Relaxed surfaces of SbTiVO6 (P42nm)

Miller indices refer to the conventional cell with roughly a = 4.6 Å, c = 9.1 Å. A slab's termination, or an adsorbate's site, needn't be the most stable one. Unless it was free, the lattice is the bulk crystal's, which may come from another functional.

A (110) slab with OH added as an adsorbate (HO73Sb12Ti12V12, net moment 1 μB), relaxed in r2SCAN+U with the first 36 atoms held:
110
Lattice="6.5359 0 0 0 18.2895 0 0 0 23.825" pbc="T T F"
O 6.509 1.514 6.158
O 0.025 4.589 6.239
O 6.511 7.582 6.217
O 6.509 10.659 6.158
O 0.026 13.734 6.239
O 6.512 16.726 6.217
Ti 6.484 3.016 7.235
Sb 3.286 4.609 7.2
V 0.003 6.098 7.212
Ti 6.484 12.162 7.235
Sb 3.285 13.753 7.2
V 0.003 15.243 7.213
O 4.47 0.032 7.256
O 2.012 2.706 7.257
O 1.978 6.316 7.311
O 4.536 6.25 7.292
O 2.011 9.11 7.348
O 4.469 9.178 7.256
O 2.012 11.852 7.257
O 4.536 15.394 7.292
O 1.979 15.461 7.312
O 2.011 18.255 7.348
Sb 6.524 0.01 7.393
O 4.572 2.912 7.378
Sb 6.523 9.156 7.393
O 4.572 12.057 7.379
V 3.262 1.539 7.563
Ti 3.245 7.636 7.581
V 3.262 10.685 7.563
Ti 3.246 16.78 7.582
O 6.53 1.505 8.703
O 0.05 4.592 8.672
O 6.481 7.666 8.72
O 6.53 10.649 8.703
O 0.05 13.737 8.673
O 6.481 16.81 8.72
O 3.251 4.554 9.263
O 3.262 13.704 9.294
O 3.289 1.526 9.442
O 3.282 7.647 9.415
O 3.29 10.695 9.415
O 3.301 16.784 9.404
V 0.006 1.527 10.649
O 1.336 3.095 10.644
O 5.216 3.106 10.646
Ti 3.279 3.223 10.58
O 1.335 12.215 10.642
Sb 0.014 4.589 10.657
O 1.292 6.131 10.672
V 3.267 6.061 10.667
O 5.243 6.106 10.661
Ti 6.513 7.664 10.659
O 1.303 9.089 10.66
O 5.211 9.108 10.67
Sb 3.254 9.188 10.664
V 6.534 10.676 10.66
O 5.233 12.246 10.659
Ti 3.286 12.391 10.651
Sb 0.034 13.726 10.659
V 3.281 15.24 10.735
O 5.269 15.248 10.677
O 1.298 15.279 10.656
Ti 6.533 16.789 10.661
O 1.314 18.257 10.651
Sb 3.27 18.253 10.712
O 5.229 18.276 10.68
O 3.252 1.583 11.909
O 3.276 7.653 11.923
O 3.277 10.694 11.911
O 3.268 4.53 12.017
O 3.241 13.653 12.044
O 3.284 16.791 11.981
O 0.026 1.538 12.611
O 0.005 4.576 12.65
O 6.493 7.652 12.611
O 0.004 10.639 12.621
O 0.072 13.694 12.647
O 0.018 16.822 12.593
V 3.28 1.546 13.66
Ti 3.248 7.66 13.743
V 3.264 10.7 13.769
Sb 0.012 0.021 13.901
O 4.5 0.118 13.893
Sb 6.523 9.149 13.931
O 4.574 15.334 13.893
O 2.058 0.087 13.974
O 2.019 2.738 14.004
O 4.522 2.747 13.983
O 1.988 6.259 14.016
O 4.531 6.258 14.031
O 2.009 9.09 13.996
O 4.579 12.034 13.958
O 1.975 15.428 14
Ti 0.013 2.998 14.088
Sb 3.264 4.639 14.072
V 6.522 6.093 14.109
O 4.478 9.145 14.066
O 2.009 11.855 14.078
Ti 6.485 12.158 14.081
Sb 3.285 13.785 14.099
V 0.013 15.223 14.086
Ti 3.283 16.784 14.133
O 0 4.563 15.078
O 6.525 7.556 15.106
O 0.017 13.749 15.077
O 6.473 16.764 15.084
O 6.528 1.524 15.16
O 6.513 10.644 15.164
O 3.521 16.84 15.927
H 4.418 16.857 16.285

A (110) slab with OH added as an adsorbate (HO73Sb12Ti12V12, net moment 1 μB), relaxed in r2SCAN+U with the first 36 atoms held:
110
Lattice="6.5359 0 0 0 18.2895 0 0 0 23.825" pbc="T T F"
O 6.509 1.514 6.158
O 0.025 4.589 6.239
O 6.511 7.582 6.217
O 6.509 10.659 6.158
O 0.026 13.734 6.239
O 6.512 16.726 6.217
Ti 6.484 3.016 7.235
Sb 3.286 4.609 7.2
V 0.003 6.098 7.212
Ti 6.484 12.162 7.235
Sb 3.285 13.753 7.2
V 0.003 15.243 7.213
O 4.47 0.032 7.256
O 2.012 2.706 7.257
O 1.978 6.316 7.311
O 4.536 6.25 7.292
O 2.011 9.11 7.348
O 4.469 9.178 7.256
O 2.012 11.852 7.257
O 4.536 15.394 7.292
O 1.979 15.461 7.312
O 2.011 18.255 7.348
Sb 6.524 0.01 7.393
O 4.572 2.912 7.378
Sb 6.523 9.156 7.393
O 4.572 12.057 7.379
V 3.262 1.539 7.563
Ti 3.245 7.636 7.581
V 3.262 10.685 7.563
Ti 3.246 16.78 7.582
O 6.53 1.505 8.703
O 0.05 4.592 8.672
O 6.481 7.666 8.72
O 6.53 10.649 8.703
O 0.05 13.737 8.673
O 6.481 16.81 8.72
O 3.256 4.54 9.269
O 3.262 13.726 9.308
O 3.288 1.509 9.423
O 3.287 7.65 9.408
O 3.29 10.7 9.41
O 3.289 16.763 9.429
O 1.335 3.09 10.64
O 5.231 3.112 10.649
Ti 3.285 3.219 10.643
O 1.341 12.228 10.641
Ti 3.286 12.373 10.638
Sb 0.03 13.726 10.649
O 5.2 15.241 10.645
O 1.356 15.273 10.634
O 1.301 18.242 10.647
Sb 3.26 -0.001 10.72
V 0.003 1.55 10.654
Sb 0.027 4.593 10.659
O 1.298 6.142 10.655
V 3.271 6.053 10.659
O 5.249 6.106 10.658
Ti 6.515 7.656 10.666
O 1.307 9.099 10.652
O 5.212 9.12 10.659
Sb 3.257 9.18 10.665
V 0 10.67 10.663
O 5.228 12.257 10.652
Ti 6.518 16.856 10.667
O 5.224 18.263 10.666
V 3.273 15.255 10.752
O 3.271 1.575 11.882
O 3.283 7.649 11.909
O 3.28 10.713 11.886
O 3.29 16.729 11.927
O 3.254 4.536 12.022
O 3.242 13.75 11.978
O 0.02 1.529 12.594
O 0.056 4.599 12.643
O 6.489 7.67 12.598
O 0.003 10.646 12.609
O 0.07 13.746 12.61
O 6.517 16.792 12.563
V 3.271 1.55 13.73
Ti 3.247 7.646 13.741
V 3.263 10.707 13.747
Sb 0.005 0.02 13.89
O 4.509 0.076 13.894
O 4.578 2.922 13.921
Sb 6.524 9.157 13.931
O 4.574 12.074 13.89
O 4.563 15.334 13.905
O 2.007 18.279 13.892
O 1.982 6.323 14.008
O 4.542 6.258 14.017
O 2.011 9.116 13.971
O 4.476 9.18 14.048
O 2.009 11.871 14.036
O 1.977 15.419 13.984
O 2.018 2.722 14.055
Ti 6.495 3.021 14.079
Sb 3.293 4.61 14.114
V 0.006 6.1 14.109
Ti 6.479 12.159 14.072
Sb 3.288 13.806 14.145
V 0.007 15.235 14.068
Ti 3.263 16.812 14.172
O 6.504 1.512 15.141
O 0.026 4.594 15.078
O 6.513 7.586 15.105
O 0.019 13.74 15.052
O 6.467 16.742 15.065
O 6.502 10.672 15.157
O 3.467 16.833 15.967
H 4.361 16.864 16.33

A (110) slab with OH added as an adsorbate (HO73Sb12Ti12V12, net moment 1 μB), relaxed in r2SCAN+U with the first 36 atoms held:
110
Lattice="6.5359 0 0 0 18.2895 0 0 0 23.825" pbc="T T F"
O 6.509 1.514 6.158
O 0.025 4.589 6.239
O 6.511 7.582 6.217
O 6.509 10.659 6.158
O 0.026 13.734 6.239
O 6.512 16.726 6.217
Ti 6.484 3.016 7.235
Sb 3.286 4.609 7.2
V 0.003 6.098 7.212
Ti 6.484 12.162 7.235
Sb 3.285 13.753 7.2
V 0.003 15.243 7.213
O 4.47 0.032 7.256
O 2.012 2.706 7.257
O 1.978 6.316 7.311
O 4.536 6.25 7.292
O 2.011 9.11 7.348
O 4.469 9.178 7.256
O 2.012 11.852 7.257
O 4.536 15.394 7.292
O 1.979 15.461 7.312
O 2.011 18.255 7.348
Sb 6.524 0.01 7.393
O 4.572 2.912 7.378
Sb 6.523 9.156 7.393
O 4.572 12.057 7.379
V 3.262 1.539 7.563
Ti 3.245 7.636 7.581
V 3.262 10.685 7.563
Ti 3.246 16.78 7.582
O 6.53 1.505 8.703
O 0.05 4.592 8.672
O 6.481 7.666 8.72
O 6.53 10.649 8.703
O 0.05 13.737 8.673
O 6.481 16.81 8.72
O 3.256 4.547 9.268
O 3.256 13.685 9.296
O 3.289 1.522 9.425
O 3.288 7.659 9.408
O 3.289 10.708 9.404
O 3.294 16.801 9.405
V 0.005 1.537 10.645
O 1.338 3.093 10.635
O 5.23 3.117 10.646
Ti 3.287 3.205 10.636
O 1.295 6.152 10.65
O 1.284 9.15 10.612
Sb 3.256 9.196 10.646
O 5.235 9.17 10.615
O 1.292 12.176 10.622
O 5.269 12.206 10.633
Sb 0.031 13.755 10.649
O 1.298 15.279 10.648
O 1.299 18.249 10.65
Sb 0.029 4.584 10.654
V 3.271 6.054 10.652
O 5.253 6.113 10.653
Ti 6.514 7.635 10.656
V 6.534 10.7 10.674
Ti 3.284 12.39 10.654
O 5.258 15.241 10.655
V 3.277 15.252 10.733
Ti 6.52 16.825 10.653
Sb 3.262 18.284 10.728
O 5.23 18.274 10.668
O 3.271 1.587 11.889
O 3.286 7.668 11.885
O 3.281 10.71 11.877
O 3.253 4.543 12.016
O 3.232 13.624 12.027
O 3.29 16.79 11.966
O 6.531 10.599 12.476
O 0.022 1.549 12.595
O 0.058 4.597 12.635
O 6.484 7.692 12.576
O 0.065 13.712 12.631
O 6.513 16.811 12.585
V 3.269 1.546 13.738
Ti 3.247 7.641 13.723
V 3.26 10.704 13.734
O 4.562 15.301 13.84
O 1.994 -0.001 13.933
Sb 6.533 0.034 13.876
O 4.507 0.092 13.925
O 4.582 2.936 13.917
O 2.005 9.12 13.932
Sb 6.523 9.14 13.939
O 4.586 12.037 13.898
O 1.959 15.386 13.948
O 1.973 6.334 13.983
O 4.544 6.269 13.993
O 4.478 9.183 14.021
O 1.994 11.858 14.01
O 2.019 2.732 14.064
Ti 6.494 3.014 14.063
Sb 3.29 4.606 14.1
V 0.005 6.085 14.104
Ti 6.484 12.243 14.084
Sb 3.284 13.78 14.135
V 6.522 15.281 14.053
Ti 3.24 16.791 14.093
O 6.5 1.52 15.138
O 0.024 4.61 15.074
O 6.512 7.586 15.106
O 6.517 10.666 15.098
O 6.527 13.727 15.086
O 6.46 16.726 15.066
O 3.491 16.75 15.89
H 4.378 16.787 16.268

A (110) slab with OH added as an adsorbate (HO73Sb12Ti12V12, net moment 1 μB), relaxed in r2SCAN+U with the first 36 atoms held:
110
Lattice="6.5359 0 0 0 18.2895 0 0 0 23.825" pbc="T T F"
O 6.509 1.514 6.158
O 0.025 4.589 6.239
O 6.511 7.582 6.217
O 6.509 10.659 6.158
O 0.026 13.734 6.239
O 6.512 16.726 6.217
Ti 6.484 3.016 7.235
Sb 3.286 4.609 7.2
V 0.003 6.098 7.212
Ti 6.484 12.162 7.235
Sb 3.285 13.753 7.2
V 0.003 15.243 7.213
O 4.47 0.032 7.256
O 2.012 2.706 7.257
O 1.978 6.316 7.311
O 4.536 6.25 7.292
O 2.011 9.11 7.348
O 4.469 9.178 7.256
O 2.012 11.852 7.257
O 4.536 15.394 7.292
O 1.979 15.461 7.312
O 2.011 18.255 7.348
Sb 6.524 0.01 7.393
O 4.572 2.912 7.378
Sb 6.523 9.156 7.393
O 4.572 12.057 7.379
V 3.262 1.539 7.563
Ti 3.245 7.636 7.581
V 3.262 10.685 7.563
Ti 3.246 16.78 7.582
O 6.53 1.505 8.703
O 0.05 4.592 8.672
O 6.481 7.666 8.72
O 6.53 10.649 8.703
O 0.05 13.737 8.673
O 6.481 16.81 8.72
O 3.256 4.523 9.273
O 3.257 13.709 9.291
O 3.291 1.532 9.417
O 3.287 7.646 9.409
O 3.288 10.69 9.412
O 3.295 16.814 9.405
O 1.277 0.014 10.614
O 5.256 0.039 10.627
O 1.302 3.04 10.613
O 5.266 3.061 10.625
Ti 3.286 3.205 10.637
Sb 0.029 4.596 10.647
O 1.333 12.214 10.637
O 5.231 12.246 10.649
O 1.292 15.287 10.647
Sb 3.263 0.006 10.713
V 0.004 1.528 10.659
V 3.271 6.048 10.656
O 1.301 6.129 10.652
O 5.248 6.092 10.658
Ti 6.514 7.67 10.658
O 1.303 9.088 10.656
O 5.214 9.108 10.664
Sb 3.256 9.183 10.663
V 6.534 10.676 10.657
Ti 3.284 12.393 10.655
Sb 0.031 13.719 10.653
O 5.264 15.248 10.652
V 3.278 15.251 10.72
Ti 6.522 16.761 10.654
O 3.272 1.598 11.866
O 3.283 7.642 11.904
O 3.28 10.695 11.902
O 3.297 16.806 11.945
O 3.253 4.51 12.009
O 3.237 13.655 12.033
O 0.019 1.51 12.474
O 0.063 4.591 12.63
O 6.494 7.659 12.605
O 6.535 10.646 12.614
O 0.062 13.703 12.633
O 6.505 16.829 12.555
V 3.272 1.547 13.711
Ti 3.252 7.632 13.732
V 3.261 10.692 13.763
Sb 0 0.004 13.887
O 1.993 0.019 13.867
O 4.511 0.122 13.885
O 4.595 2.929 13.876
Sb 6.526 9.161 13.925
O 4.576 12.038 13.946
O 4.556 15.335 13.878
O 1.956 15.422 13.947
O 2.012 2.74 14.011
O 4.548 6.243 13.996
O 1.987 6.298 13.998
O 2.01 9.093 13.976
Ti 6.506 3.079 14.063
Sb 3.301 4.594 14.132
V 0.01 6.128 14.097
O 4.481 9.155 14.06
O 2.006 11.842 14.064
Ti 6.473 12.156 14.079
Sb 3.276 13.789 14.103
V 6.529 15.214 14.065
Ti 3.242 16.799 14.098
O 6.514 1.53 15.072
O 0.022 4.587 15.08
O 6.52 7.569 15.106
O 0.006 13.748 15.067
O 6.459 16.744 15.063
O 6.512 10.652 15.165
O 3.448 16.857 15.897
H 4.329 16.855 16.289

A (110) slab with OH added as an adsorbate (HO73Sb12Ti12V12, net moment 1 μB), relaxed in r2SCAN+U with the first 36 atoms held:
110
Lattice="6.5359 0 0 0 18.2895 0 0 0 23.825" pbc="T T F"
O 6.509 1.514 6.158
O 0.025 4.589 6.239
O 6.511 7.582 6.217
O 6.509 10.659 6.158
O 0.026 13.734 6.239
O 6.512 16.726 6.217
Ti 6.484 3.016 7.235
Sb 3.286 4.609 7.2
V 0.003 6.098 7.212
Ti 6.484 12.162 7.235
Sb 3.285 13.753 7.2
V 0.003 15.243 7.213
O 4.47 0.032 7.256
O 2.012 2.706 7.257
O 1.978 6.316 7.311
O 4.536 6.25 7.292
O 2.011 9.11 7.348
O 4.469 9.178 7.256
O 2.012 11.852 7.257
O 4.536 15.394 7.292
O 1.979 15.461 7.312
O 2.011 18.255 7.348
Sb 6.524 0.01 7.393
O 4.572 2.912 7.378
Sb 6.523 9.156 7.393
O 4.572 12.057 7.379
V 3.262 1.539 7.563
Ti 3.245 7.636 7.581
V 3.262 10.685 7.563
Ti 3.246 16.78 7.582
O 6.53 1.505 8.703
O 0.05 4.592 8.672
O 6.481 7.666 8.72
O 6.53 10.649 8.703
O 0.05 13.737 8.673
O 6.481 16.81 8.72
O 3.259 4.539 9.273
O 3.251 13.719 9.277
O 3.287 1.518 9.432
O 3.292 7.627 9.411
O 3.285 10.694 9.427
O 3.287 16.802 9.41
O 1.338 3.087 10.641
Ti 3.286 3.194 10.625
Sb 3.263 9.155 10.642
O 1.33 12.223 10.643
O 5.218 12.243 10.646
Ti 3.277 12.404 10.583
V 0.002 1.529 10.65
O 5.23 3.111 10.652
Sb 0.029 4.582 10.659
V 3.274 6.041 10.673
O 1.299 6.139 10.662
O 5.256 6.108 10.677
Ti 6.524 7.646 10.669
O 1.319 9.104 10.659
O 5.21 9.121 10.672
V -0.001 10.678 10.664
Sb 0.018 13.735 10.657
O 5.252 15.245 10.653
O 1.29 15.273 10.663
V 3.272 15.258 10.733
Ti 6.517 16.806 10.653
O 1.299 18.243 10.66
Sb 3.259 18.277 10.737
O 5.224 18.265 10.675
O 3.272 1.578 11.902
O 3.276 7.657 11.925
O 3.264 10.686 11.926
O 3.254 4.533 12.026
O 3.25 13.633 12.01
O 3.284 16.778 11.986
O 0.014 1.533 12.606
O 0.066 4.591 12.648
O 6.522 7.696 12.607
O 6.534 10.665 12.627
O 6.501 16.793 12.591
O 0.017 13.713 12.651
V 3.267 1.529 13.745
V 3.266 10.68 13.681
Ti 3.275 7.636 13.759
Sb 6.52 0.009 13.88
O 4.49 0.065 13.949
O 4.578 2.917 13.934
Sb 0 9.182 13.949
O 4.545 15.258 13.879
O 1.985 18.26 13.935
O 4.553 6.273 14.021
O 1.986 6.356 14.032
O 2.054 9.193 14.036
O 2.025 12.004 14.029
O 4.504 12.013 14.013
Sb 3.262 13.727 14.026
O 1.961 15.289 13.965
O 2.019 2.711 14.083
Ti 6.496 3.008 14.075
Sb 3.293 4.59 14.094
V 0.02 6.106 14.119
O 4.482 9.203 14.05
Ti 6.53 12.186 14.118
V 6.499 15.224 14.062
Ti 3.219 16.783 14.109
O 6.496 1.5 15.14
O 0.03 4.611 15.075
O 6.518 7.613 15.113
O 6.503 13.706 15.105
O 6.467 16.687 15.061
O 6.534 10.685 15.184
O 3.437 16.759 15.903
H 4.296 16.818 16.335

A (110) slab with OH added as an adsorbate (HO73Sb12Ti12V12, net moment 1 μB), relaxed in r2SCAN+U with the first 36 atoms held:
110
Lattice="6.5359 0 0 0 18.2895 0 0 0 23.825" pbc="T T F"
O 6.509 1.514 6.158
O 0.025 4.589 6.239
O 6.511 7.582 6.217
O 6.509 10.659 6.158
O 0.026 13.734 6.239
O 6.512 16.726 6.217
Ti 6.484 3.016 7.235
Sb 3.286 4.609 7.2
V 0.003 6.098 7.212
Ti 6.484 12.162 7.235
Sb 3.285 13.753 7.2
V 0.003 15.243 7.213
O 4.47 0.032 7.256
O 2.012 2.706 7.257
O 1.978 6.316 7.311
O 4.536 6.25 7.292
O 2.011 9.11 7.348
O 4.469 9.178 7.256
O 2.012 11.852 7.257
O 4.536 15.394 7.292
O 1.979 15.461 7.312
O 2.011 18.255 7.348
Sb 6.524 0.01 7.393
O 4.572 2.912 7.378
Sb 6.523 9.156 7.393
O 4.572 12.057 7.379
V 3.262 1.539 7.563
Ti 3.245 7.636 7.581
V 3.262 10.685 7.563
Ti 3.246 16.78 7.582
O 6.53 1.505 8.703
O 0.05 4.592 8.672
O 6.481 7.666 8.72
O 6.53 10.649 8.703
O 0.05 13.737 8.673
O 6.481 16.81 8.72
O 3.26 4.538 9.273
O 3.251 13.718 9.277
O 3.287 1.519 9.431
O 3.293 7.627 9.411
O 3.285 10.693 9.429
O 3.287 16.802 9.41
O 1.339 3.087 10.641
Ti 3.287 3.194 10.627
Sb 3.264 9.153 10.643
O 1.33 12.224 10.644
O 5.218 12.242 10.645
Ti 3.277 12.405 10.583
V 0.004 1.529 10.65
O 5.231 3.111 10.653
Sb 0.03 4.582 10.66
V 3.274 6.04 10.672
O 1.299 6.139 10.66
O 5.257 6.108 10.677
Ti 6.526 7.645 10.669
O 1.319 9.104 10.659
O 5.211 9.119 10.673
V 0 10.677 10.664
Sb 0.017 13.736 10.657
O 5.252 15.245 10.652
O 1.289 15.272 10.662
V 3.272 15.257 10.732
Ti 6.519 16.807 10.653
O 1.3 18.242 10.661
Sb 3.261 18.276 10.738
O 5.226 18.266 10.675
O 3.272 1.577 11.902
O 3.276 7.655 11.925
O 3.266 10.683 11.928
O 3.255 4.534 12.028
O 3.255 13.632 12.012
O 3.286 16.776 11.985
O 0.019 1.531 12.607
O 0.069 4.588 12.647
O 6.526 7.694 12.608
O 6.535 10.663 12.629
O 6.5 16.795 12.591
O 0.011 13.711 12.651
V 3.269 1.53 13.747
V 3.266 10.677 13.682
Ti 3.279 7.633 13.758
Sb 6.521 0.007 13.882
O 4.493 0.064 13.946
O 4.58 2.917 13.933
Sb 0.002 9.179 13.95
O 1.959 15.29 13.948
O 4.542 15.261 13.895
O 1.988 18.259 13.937
O 4.556 6.272 14.016
O 1.99 6.353 14.031
O 2.057 9.193 14.036
O 4.484 9.2 14.045
O 2.022 12 14.026
O 4.503 12.008 14.02
Sb 3.256 13.728 14.028
O 2.023 2.716 14.085
Ti 6.499 3.005 14.073
Sb 3.297 4.589 14.093
V 0.024 6.104 14.12
Ti 6.528 12.184 14.118
V 6.504 15.223 14.062
Ti 3.223 16.784 14.111
O 6.5 1.499 15.139
O 0.033 4.611 15.075
O 6.521 7.613 15.116
O 6.513 13.707 15.105
O 6.474 16.684 15.063
O 6.534 10.683 15.184
O 3.423 16.759 15.906
H 4.278 16.705 16.346

A (110) slab with OH added as an adsorbate (HO73Sb12Ti12V12, net moment 1 μB), relaxed in r2SCAN+U with the first 36 atoms held:
110
Lattice="6.5359 0 0 0 18.2895 0 0 0 23.825" pbc="T T F"
O 6.509 1.514 6.158
O 0.025 4.589 6.239
O 6.511 7.582 6.217
O 6.509 10.659 6.158
O 0.026 13.734 6.239
O 6.512 16.726 6.217
Ti 6.484 3.016 7.235
Sb 3.286 4.609 7.2
V 0.003 6.098 7.212
Ti 6.484 12.162 7.235
Sb 3.285 13.753 7.2
V 0.003 15.243 7.213
O 4.47 0.032 7.256
O 2.012 2.706 7.257
O 1.978 6.316 7.311
O 4.536 6.25 7.292
O 2.011 9.11 7.348
O 4.469 9.178 7.256
O 2.012 11.852 7.257
O 4.536 15.394 7.292
O 1.979 15.461 7.312
O 2.011 18.255 7.348
Sb 6.524 0.01 7.393
O 4.572 2.912 7.378
Sb 6.523 9.156 7.393
O 4.572 12.057 7.379
V 3.262 1.539 7.563
Ti 3.245 7.636 7.581
V 3.262 10.685 7.563
Ti 3.246 16.78 7.582
O 6.53 1.505 8.703
O 0.05 4.592 8.672
O 6.481 7.666 8.72
O 6.53 10.649 8.703
O 0.05 13.737 8.673
O 6.481 16.81 8.72
O 3.253 4.54 9.273
O 3.257 13.699 9.291
O 3.285 1.523 9.43
O 3.284 7.649 9.413
O 3.286 10.694 9.421
O 3.292 16.794 9.41
V 0.003 1.53 10.646
O 1.334 3.087 10.647
Ti 3.284 3.203 10.632
V 6.534 10.679 10.649
O 1.33 12.218 10.648
Ti 3.286 12.383 10.639
Sb 0.032 13.734 10.648
Ti 6.519 16.806 10.646
O 5.227 3.11 10.65
Sb 0.025 4.584 10.659
V 3.269 6.049 10.661
O 1.293 6.138 10.666
O 5.25 6.103 10.665
Ti 6.512 7.653 10.658
O 1.303 9.097 10.67
O 5.213 9.119 10.672
Sb 3.255 9.179 10.669
O 5.235 12.25 10.659
V 3.277 15.236 10.721
O 5.262 15.24 10.664
O 1.296 15.278 10.661
O 1.303 18.24 10.661
Sb 3.263 18.281 10.721
O 5.227 18.268 10.666
O 3.271 1.572 11.901
O 3.283 7.646 11.919
O 3.285 10.697 11.918
O 3.252 4.532 12.028
O 3.239 13.637 12.04
O 3.3 16.785 11.974
O 0.002 1.528 12.606
O 6.478 7.661 12.608
O 6.534 10.655 12.64
O 0.066 13.695 12.649
O 6.491 16.806 12.588
O 0.047 4.578 12.652
V 3.259 1.545 13.745
Ti 3.244 7.631 13.746
V 3.258 10.683 13.768
O 4.643 15.278 13.799
O 1.886 15.38 13.847
Sb 6.5 0.007 13.874
O 4.567 2.911 13.945
Sb 6.522 9.128 13.943
O 1.972 18.265 13.946
O 4.478 0.061 13.966
O 1.97 6.322 14.012
O 4.534 6.255 14.031
O 2.007 9.118 13.982
O 4.582 12.061 13.96
Ti 6.477 12.11 14.041
Ti 3.191 16.808 14.028
O 2.004 2.714 14.077
Ti 6.484 3 14.076
Sb 3.277 4.602 14.096
V 6.533 6.079 14.118
O 4.469 9.184 14.075
O 2.017 11.873 14.097
Sb 3.279 13.762 14.084
V 6.504 15.198 14.068
O 6.49 1.482 15.144
O 0.019 4.587 15.084
O 6.507 7.578 15.125
O 0.01 13.825 15.078
O 6.469 16.649 15.061
O 6.511 10.66 15.159
O 3.427 16.585 15.819
H 4.289 16.608 16.248

A (110) slab with O added as an adsorbate (O73Sb12Ti12V12, net moment 2 μB), relaxed in r2SCAN+U with the first 36 atoms held:
109
Lattice="6.5359 0 0 0 18.2895 0 0 0 23.825" pbc="T T F"
O 6.509 1.514 6.158
O 0.025 4.589 6.239
O 6.511 7.582 6.217
O 6.509 10.659 6.158
O 0.026 13.734 6.239
O 6.512 16.726 6.217
Ti 6.484 3.016 7.235
Sb 3.286 4.609 7.2
V 0.003 6.098 7.212
Ti 6.484 12.162 7.235
Sb 3.285 13.753 7.2
V 0.003 15.243 7.213
O 4.47 0.032 7.256
O 2.012 2.706 7.257
O 1.978 6.316 7.311
O 4.536 6.25 7.292
O 2.011 9.11 7.348
O 4.469 9.178 7.256
O 2.012 11.852 7.257
O 4.536 15.394 7.292
O 1.979 15.461 7.312
O 2.011 18.255 7.348
Sb 6.524 0.01 7.393
O 4.572 2.912 7.378
Sb 6.523 9.156 7.393
O 4.572 12.057 7.379
V 3.262 1.539 7.563
Ti 3.245 7.636 7.581
V 3.262 10.685 7.563
Ti 3.246 16.78 7.582
O 6.53 1.505 8.703
O 0.05 4.592 8.672
O 6.481 7.666 8.72
O 6.53 10.649 8.703
O 0.05 13.737 8.673
O 6.481 16.81 8.72
O 3.248 13.699 9.231
O 3.253 4.557 9.259
O 3.287 7.663 9.419
O 3.301 10.661 9.383
O 3.289 16.795 9.412
O 3.285 1.531 9.45
O 5.219 3.119 10.648
Ti 3.28 3.222 10.561
O 1.289 9.148 10.62
O 5.24 9.157 10.639
O 1.27 12.176 10.611
O 5.285 12.193 10.611
Ti 3.277 12.405 10.643
V 0.002 1.537 10.658
O 1.337 3.105 10.651
Sb 0.018 4.602 10.657
O 1.297 6.148 10.658
V 3.271 6.083 10.661
O 5.25 6.127 10.658
Ti 6.524 7.673 10.656
Sb 3.263 9.216 10.668
V 0 10.727 10.667
Sb 0.018 13.749 10.655
V 3.271 15.215 10.704
O 1.279 15.286 10.664
O 5.266 15.264 10.662
Ti 6.524 16.8 10.661
O 1.309 18.27 10.661
Sb 3.264 18.254 10.725
O 5.221 18.284 10.681
O 3.272 13.641 11.839
O 3.268 1.583 11.937
O 3.27 7.682 11.914
O 3.267 10.73 11.892
O 3.27 4.552 11.986
O 3.271 16.809 12.006
O 0.005 10.609 12.479
O 0.007 1.558 12.627
O 0.013 4.618 12.648
O 6.533 7.687 12.593
O 0.012 13.705 12.642
O 6.533 16.858 12.602
V 3.269 1.58 13.683
Ti 3.269 7.746 13.742
V 3.272 10.942 13.762
Sb 0.002 0.052 13.925
Sb 0.001 9.175 13.927
O 1.971 15.238 13.907
O 4.575 15.237 13.905
O 2.04 0.111 14.016
O 4.502 0.113 14.018
O 2.031 2.919 14.025
O 4.514 2.918 14.014
Sb 3.272 4.641 14.007
O 2.009 6.247 14.012
O 4.533 6.245 14.008
O 2.026 9.151 13.974
O 4.511 9.153 13.98
O 4.604 11.983 14.046
Ti 0.003 3.056 14.109
V 0.003 6.116 14.098
O 1.942 11.98 14.051
Ti 0.003 12.276 14.112
V 0.005 15.26 14.05
Ti 3.272 16.845 14.07
O 0 4.6 15.098
O 0.002 7.566 15.091
O 0.004 10.657 15.123
O 0.004 13.751 15.143
Sb 3.275 14.348 15.136
O 0.006 16.727 15.062
O 0.003 1.563 15.168
O 3.276 16.307 15.77
